Relaxed point defects in Hf3Zr5N8 (R-3m)

Each is one defect in a periodic cell, named by the atoms that it adds and removes. Nearby atoms may have rearranged, and its site needn't be the most stable one. Unless it was free, the lattice is the bulk crystal's, which may come from another functional.

One Hf vacancy (Hf17N48Zr30), relaxed in r2SCAN:
95
Lattice="3.2246 -9.3086 5.2814 -6.4492 -7.4469 -5.2814 6.4492 -7.4469 -5.2814" pbc="T T T"
Zr 0.004 -14.901 -10.55
N 0 -13.067 -9.195
Hf 1.61 -13.962 -7.897
Hf -3.219 -11.163 -7.915
Hf 3.219 -11.164 -7.917
N -1.649 -12.09 -6.669
N 1.59 -17.699 -6.62
N 0.009 -14.895 -6.634
N 3.226 -14.869 -6.634
N 1.639 -12.116 -6.627
Zr 3.233 -18.686 -5.308
Zr -1.611 -15.812 -5.271
Zr -0.053 -12.986 -5.318
Zr 4.843 -10.256 -5.275
Zr -1.618 -10.223 -5.288
Zr 1.612 -10.239 -5.281
Zr 1.652 -15.802 -5.216
Zr 4.792 -15.8 -5.226
Zr 3.227 -13.084 -5.222
Zr -3.278 -7.491 -5.243
Zr 3.277 -7.493 -5.245
N 3.229 -16.839 -3.974
N 1.55 -13.901 -3.994
N 4.899 -13.906 -3.995
N 1.583 -19.52 -3.926
N 4.873 -19.523 -3.919
N 0.006 -16.776 -3.92
N -1.616 -13.952 -3.915
N -3.226 -11.196 -3.92
N 0.009 -11.172 -3.9
N 3.224 -11.206 -3.919
N 6.44 -11.187 -3.889
N -4.875 -8.377 -3.883
N -1.584 -8.356 -3.927
N 1.586 -8.363 -3.935
N 4.873 -8.389 -3.894
N -3.214 -5.589 -3.915
N -0.001 -5.609 -3.929
N 3.215 -5.584 -3.929
Zr 3.223 -20.465 -2.671
Hf -1.607 -12.107 -2.657
Hf 1.615 -6.517 -2.666
Hf -1.604 -17.672 -2.635
Hf 1.654 -17.609 -2.646
Hf 4.794 -17.618 -2.64
Zr 0.082 -14.892 -2.639
Zr 6.367 -14.895 -2.642
Hf 1.655 -12.17 -2.642
Hf 4.795 -12.179 -2.635
Zr -3.226 -9.322 -2.619
Hf 0.006 -9.314 -2.646
Zr 3.226 -9.322 -2.611
Hf 6.444 -9.315 -2.648
Hf -1.612 -6.516 -2.641
Hf 4.837 -6.516 -2.641
N 0.009 -18.601 -1.393
N 3.225 -18.582 -1.362
N 6.44 -18.615 -1.381
N -1.616 -15.832 -1.366
N 8.065 -15.836 -1.366
N -3.221 -13.056 -1.4
N 0.007 -13.01 -1.357
N 6.443 -13.012 -1.361
N 1.576 -10.265 -1.363
N 4.867 -10.267 -1.355
N -0.01 -7.443 -1.366
N 3.225 -7.412 -1.368
N -1.641 -4.676 -1.354
N 1.65 -4.655 -1.399
N 1.55 -15.881 -1.287
N 4.899 -15.886 -1.288
N 3.22 -12.948 -1.308
N -1.584 -10.247 -1.345
Zr 3.222 -16.704 -0.06
Zr 1.657 -13.987 -0.055
Zr 4.797 -13.985 -0.065
Zr -1.618 -13.979 0.003
Zr 8.06 -13.976 -0.011
Zr 0 -11.17 0
Zr 6.449 -11.17 0
Zr 3.217 -11.101 0.027
Zr 1.618 -8.362 -0.003
Zr 3.221 -5.577 -0.013
Zr 0.053 -5.541 -0.038
Zr 1.612 -2.793 0
N 1.584 -12.094 1.345
N 4.86 -12.088 1.339
N -0.007 -9.331 1.357
N 3.221 -9.285 1.4
N 1.616 -6.508 1.366
Zr 3.226 -13.018 2.619
Hf 3.225 -7.447 2.641
Hf 1.604 -4.669 2.635
Hf 1.607 -10.234 2.657
N 3.226 -11.144 3.92

One Zr vacancy (Hf18N48Zr29), relaxed in r2SCAN:
95
Lattice="3.2246 -9.3086 5.2814 -6.4492 -7.4469 -5.2814 6.4492 -7.4469 -5.2814" pbc="T T T"
N 0.008 -13.058 -9.207
Hf 1.65 -13.984 -7.981
Zr 0 -11.17 -7.922
Hf 3.22 -11.135 -7.883
N 0.009 -14.89 -6.661
N 3.224 -14.868 -6.652
N 1.628 -12.119 -6.652
N 1.594 -17.689 -6.646
N -1.632 -12.103 -6.642
Zr 3.217 -18.612 -5.277
Zr -1.616 -15.826 -5.263
Zr 1.612 -15.825 -5.281
Zr -3.224 -13.019 -5.297
Zr 0.008 -13.038 -5.286
Zr 3.223 -13.018 -5.299
Zr -4.806 -10.182 -5.282
Zr -1.648 -10.191 -5.278
Zr 1.611 -10.238 -5.267
Zr 4.845 -10.225 -5.275
Zr -6.379 -7.447 -5.279
Zr 3.225 -7.447 -5.281
N 1.597 -19.53 -3.91
N 4.856 -19.546 -3.921
N 0 -16.781 -3.911
N 3.215 -16.759 -3.901
N -1.629 -13.951 -3.913
N 1.631 -13.961 -3.917
N 4.824 -13.939 -3.945
N -3.223 -11.189 -3.927
N -0.009 -11.166 -3.906
N 3.223 -11.201 -3.917
N 6.459 -11.159 -3.913
N -4.91 -8.398 -3.883
N -1.539 -8.401 -3.886
N 1.574 -8.361 -3.931
N 4.875 -8.358 -3.927
N -0.009 -5.616 -3.925
N 3.228 -5.61 -3.918
N -3.227 -5.524 -3.875
Hf 3.26 -14.879 -2.681
Zr -3.224 -9.276 -2.698
Hf -1.649 -6.536 -2.71
Hf -1.576 -17.667 -2.572
Hf 1.574 -17.665 -2.582
Hf 4.828 -17.672 -2.642
Zr -0.001 -14.926 -2.583
Zr 6.45 -14.886 -2.646
Hf -4.835 -12.08 -2.646
Hf -1.612 -12.101 -2.641
Hf 1.611 -12.122 -2.635
Hf 4.837 -12.101 -2.641
Hf 0.035 -9.327 -2.605
Zr 3.224 -9.316 -2.635
Hf 6.414 -9.323 -2.6
Hf 1.601 -6.526 -2.65
Hf 4.846 -6.53 -2.64
Zr 0 -3.723 -2.641
N 0.002 -18.678 -1.407
N 3.217 -18.591 -1.356
N 6.446 -18.592 -1.364
N -1.686 -15.801 -1.395
N 1.686 -15.804 -1.399
N 4.799 -15.845 -1.354
N 8.1 -15.842 -1.351
N -3.215 -13.037 -1.375
N -0.002 -13.013 -1.355
N 3.215 -13.044 -1.369
N 6.451 -13.001 -1.364
N -1.596 -10.251 -1.368
N -0.01 -7.441 -1.393
N 3.225 -7.419 -1.36
N -1.631 -4.672 -1.369
N 1.635 -4.657 -1.361
N 1.603 -10.276 -1.342
N 4.849 -10.264 -1.337
Zr 3.154 -16.755 -0.002
Zr -1.576 -14.011 -0.004
Zr 1.581 -14.02 0.001
Zr 4.829 -13.977 -0.007
Zr 8.063 -13.964 -0.015
Zr 0 -11.183 0.015
Zr 3.232 -11.158 -0.001
Zr 6.45 -11.185 0.018
Zr -1.608 -8.376 -0.018
Zr 1.612 -8.378 0
Zr -0.007 -5.598 0.001
N 1.622 -6.479 1.342
N 1.59 -12.099 1.361
N 4.855 -12.083 1.369
N 0 -9.337 1.36
N 3.235 -9.315 1.393
Hf 6.453 -13.067 2.602
Hf 1.624 -10.229 2.65
Hf 3.189 -7.429 2.605
N 3.233 -11.14 3.925

One N vacancy (Hf18N47Zr30), relaxed in r2SCAN:
95
Lattice="3.2246 -9.3086 5.2814 -6.4492 -7.4469 -5.2814 6.4492 -7.4469 -5.2814" pbc="T T T"
N 0.01 -13.075 -9.201
Hf 1.608 -19.555 -7.891
Hf 1.605 -13.956 -7.921
Zr 0.003 -11.173 -7.91
Hf 3.213 -11.17 -7.923
N 1.59 -17.687 -6.659
N 0.002 -14.894 -6.656
N 3.213 -14.867 -6.642
N -1.638 -12.126 -6.624
N 1.642 -12.119 -6.643
Zr 3.241 -18.599 -5.295
Zr 1.623 -15.852 -5.265
Zr 0.001 -13.021 -5.292
Zr 3.236 -13.037 -5.279
Zr 1.605 -10.251 -5.291
Zr 4.827 -10.25 -5.281
Zr -1.607 -10.231 -5.31
Zr -0.008 -7.453 -5.284
Zr 3.231 -7.444 -5.274
N 4.874 -19.53 -3.919
N -0.008 -16.764 -3.919
N 3.24 -16.738 -3.896
N -1.634 -13.954 -3.923
N 4.816 -13.951 -3.919
N 1.626 -13.947 -3.929
N -3.224 -11.196 -3.922
N -0.01 -11.17 -3.905
N 3.221 -11.198 -3.921
N 6.461 -11.169 -3.903
N -4.86 -8.364 -3.927
N -1.597 -8.368 -3.918
N 1.588 -8.366 -3.925
N 4.869 -8.368 -3.917
N -3.23 -5.591 -3.906
N 0.006 -5.614 -3.929
N 3.209 -5.604 -3.903
Hf 4.817 -17.695 -2.651
Hf 4.83 -6.493 -2.658
Hf -1.593 -17.698 -2.65
Hf 1.608 -17.646 -2.611
Hf -3.226 -14.894 -2.633
Zr 0.006 -14.903 -2.632
Hf 3.223 -14.895 -2.646
Zr 6.454 -14.888 -2.64
Hf -1.616 -12.1 -2.64
Hf 1.62 -12.092 -2.641
Hf 4.843 -12.095 -2.637
Zr -3.222 -9.314 -2.633
Hf 0.005 -9.309 -2.649
Zr 3.223 -9.303 -2.65
Hf 6.448 -9.312 -2.633
Hf -1.608 -6.513 -2.633
Hf 1.616 -6.512 -2.635
Zr 0.008 -3.725 -2.64
Hf 3.198 -3.743 -2.616
N -0.013 -18.611 -1.361
N 6.443 -18.608 -1.381
N 8.079 -15.851 -1.373
N -1.638 -15.838 -1.358
N 4.814 -15.835 -1.355
N -3.214 -13.037 -1.395
N -0.003 -13.007 -1.365
N 3.231 -13.038 -1.374
N 6.437 -13.012 -1.372
N -1.579 -10.252 -1.367
N 1.591 -10.257 -1.357
N 4.857 -10.251 -1.362
N -0.002 -7.449 -1.38
N 3.235 -7.423 -1.357
N -1.638 -4.665 -1.368
N 1.626 -4.673 -1.354
N 3.237 -18.58 -1.35
N 1.645 -15.82 -1.349
Zr 0.008 -16.754 -0.013
Zr 9.666 -16.744 -0.002
Zr 8.063 -13.991 -0.017
Zr -1.634 -13.947 0.009
Zr 1.609 -13.949 0.007
Zr 4.861 -13.948 0.012
Zr -0.011 -11.17 -0.002
Zr 3.239 -11.171 0
Zr 6.444 -11.166 -0.008
Zr -1.617 -8.382 -0.004
Zr 1.604 -8.384 -0.006
Zr 4.844 -8.389 0
Zr -0.007 -5.587 0.004
Zr 3.222 -5.579 -0.007
Zr 1.618 -2.8 -0.008
N 1.589 -12.085 1.359
N 4.846 -12.086 1.364
N -0.006 -9.337 1.369
N 3.229 -9.304 1.38
N 1.643 -6.5 1.357
Hf 1.617 -10.251 2.631
N 3.227 -11.138 3.928
